Relaxed point defects in PbHfB2O6 (R-3)

Each is one defect in a periodic cell, named by the atoms that it adds and removes. Nearby atoms may have rearranged, and its site needn't be the most stable one. Unless it was free, the lattice is the bulk crystal's, which may come from another functional.

F in place of one O atom (B12FHf6O35Pb6, charge +1), loosely relaxed in r2SCAN:
60
Lattice="-2.532 -7.3092 5.5379 -7.596 1.4618 5.5379 -7.596 -1.4618 -5.5379" pbc="T T T"
Hf -10.15 -2.887 -2.741
O -8.783 -6.103 -1.562
O -6.257 -1.737 -1.557
B -7.6 -1.445 -1.568
O -10.566 -4.525 -1.543
O -8.533 -2.458 -1.523
O -11.34 -1.732 -1.533
Pb -7.641 -4.328 0.013
Pb -10.093 -0.087 0.049
B -7.53 -7.329 1.518
O -8.898 -7.082 1.483
O -6.664 -6.276 1.512
O -12.161 0.141 1.546
O -7.19 0.153 1.54
B -12.669 -7.288 1.583
O -11.75 -6.258 1.566
O -9.707 -4.253 1.573
O -4.607 -4.208 1.566
B -15.193 -2.911 1.592
B -10.147 -2.948 1.593
B -5.057 -2.909 1.575
O -11.49 -2.68 1.6
O -6.409 -2.643 1.558
O -14.284 -1.887 1.593
O -9.225 -1.925 1.554
O -4.15 -1.871 1.557
O -2.115 0.177 1.573
Hf -10.027 -5.964 2.647
Hf -5.065 -5.836 2.76
Hf -7.595 -1.461 2.769
Hf -12.655 -1.437 2.771
O -8.561 -5.393 3.949
F -11.372 -4.683 3.942
O -15.663 -7.46 3.985
O -10.552 -7.44 3.961
O -5.494 -7.449 3.981
O -13.576 -5.446 3.98
O -3.449 -5.404 3.979
O -6.283 -4.679 3.963
B -12.791 -4.38 3.962
B -7.627 -4.378 3.956
B -2.536 -4.37 3.971
O -13.077 -3.083 4.002
O -8.037 -3.067 3.999
O -11.067 -1.01 4.014
O -6.006 -1.02 4.002
O -8.801 -0.285 3.976
B -10.149 0.012 3.968
B -5.093 0.009 3.984
Pb -7.583 -7.295 5.548
Pb -5.105 -2.938 5.512
Pb -7.66 1.42 5.457
Pb -10.046 -2.771 5.657
B -10.151 -5.848 7.084
O -11.495 -5.561 7.057
O -6.419 -5.543 7.096
O -9.229 -4.821 7.081
O -7.19 -2.761 7.106
O -8.956 -1.164 7.088
Hf -7.643 -4.398 8.299

F in place of one O atom (B12FHf6O35Pb6, charge -1), loosely relaxed in r2SCAN:
60
Lattice="-2.532 -7.3092 5.5379 -7.596 1.4618 5.5379 -7.596 -1.4618 -5.5379" pbc="T T T"
O -8.467 -2.587 -1.682
O -11.272 -1.691 -1.713
O -8.835 -6.14 -1.634
O -6.206 -1.83 -1.612
B -7.558 -1.562 -1.62
Pb -7.75 -4.452 0.048
Pb -5.079 -0.029 -0.026
Pb -12.621 -4.35 0.065
O -11.428 -2.306 1.155
O -4.1 -1.936 1.435
B -15.212 -2.962 1.487
B -5.022 -2.955 1.539
O -14.279 -1.951 1.505
O -2.085 0.147 1.486
O -12.338 0.241 1.457
B -12.666 -7.326 1.579
B -7.655 -7.225 1.594
O -8.994 -6.903 1.597
O -4.575 -4.259 1.575
B -10.21 -2.76 1.63
O -6.359 -2.659 1.568
O -9.154 -1.878 1.558
O -7.126 0.149 1.57
O -11.78 -6.284 1.686
O -6.704 -6.245 1.666
O -10.136 -4.006 2.161
Hf -12.614 -1.437 2.633
Hf -2.515 -1.487 2.693
Hf -5.074 -5.837 2.814
Hf -7.548 -1.497 2.764
Hf -10.172 -5.844 2.903
O -12.604 -3.172 3.657
O -10.963 -1 3.797
O -15.639 -7.492 3.919
B -2.574 -4.384 3.946
O -3.015 -3.081 3.915
B -10.064 0.025 3.936
B -5.028 -0.01 3.901
O -10.521 -7.577 4.016
O -8.413 -5.442 3.981
O -13.713 -5.275 3.973
B -7.546 -4.38 3.995
O -8 -3.08 4.007
O -5.91 -1.068 3.981
O -8.713 -0.251 3.995
O -5.459 -7.453 4.056
O -3.483 -5.408 4.077
O -6.187 -4.613 4.052
B -13.565 -3.927 4.229
F -11.024 -5.16 4.615
Pb -10.215 -2.953 5.425
Pb -12.672 -7.284 5.544
O -7.199 -2.811 6.996
O -8.958 -1.213 6.989
B -10.15 -5.872 7.14
O -6.425 -5.604 7.069
O -9.28 -4.806 7.066
O -11.505 -5.664 7.246
Hf -7.627 -4.399 8.257
Pb -10.116 -5.835 11.043

F in place of one O atom (B12FHf6O35Pb6, atomic moments summing to 0.5 μB), loosely relaxed in r2SCAN:
60
Lattice="-2.532 -7.3092 5.5379 -7.596 1.4618 5.5379 -7.596 -1.4618 -5.5379" pbc="T T T"
O -11.338 -1.678 -1.682
O -8.825 -6.098 -1.633
O -10.612 -4.51 -1.59
O -8.543 -2.451 -1.595
O -6.242 -1.786 -1.595
B -7.582 -1.471 -1.584
Pb -12.656 -4.355 0.02
Pb -7.651 -4.361 0.005
Pb -5.055 0.004 0.015
Pb -10.188 -0.179 0.074
O -11.449 -2.304 1.203
B -7.589 -7.249 1.539
O -8.946 -6.971 1.505
B -15.216 -2.928 1.539
O -14.316 -1.898 1.547
O -4.117 -1.91 1.472
O -12.254 0.217 1.505
O -2.121 0.171 1.504
B -12.686 -7.297 1.584
O -6.682 -6.234 1.579
O -4.573 -4.239 1.568
B -5.029 -2.941 1.562
O -6.37 -2.657 1.616
O -9.163 -1.933 1.591
O -7.14 0.145 1.586
O -11.777 -6.269 1.67
B -10.239 -2.791 1.662
O -10.164 -4.041 2.155
Hf -12.665 -1.431 2.681
Hf -2.538 -1.432 2.733
Hf -10.061 -5.916 2.756
Hf -5.071 -5.841 2.78
Hf -7.563 -1.488 2.789
O -12.665 -3.245 3.571
B -12.705 -4.508 3.928
O -11.035 -1.01 3.891
B -10.123 0.016 3.948
B -5.092 0.023 3.932
O -10.491 -7.463 4.024
O -5.485 -7.451 4.018
O -13.651 -5.435 3.971
O -8.501 -5.403 4.007
O -3.478 -5.385 4.036
O -6.236 -4.655 4.013
B -7.582 -4.374 4.007
B -2.568 -4.352 3.954
O -5.97 -1.033 4.034
O -8.776 -0.283 4.001
O -7.996 -3.063 4.057
F -11.416 -5.025 4.367
Pb -10.074 -2.795 5.548
O -9.266 -4.816 7.049
O -7.204 -2.774 7.045
O -8.976 -1.188 7.027
B -10.155 -5.874 7.122
O -6.438 -5.555 7.069
O -11.503 -5.637 7.179
Hf -7.662 -4.381 8.258
O -8.1 -5.997 9.479
Pb -10.189 -5.857 11.003
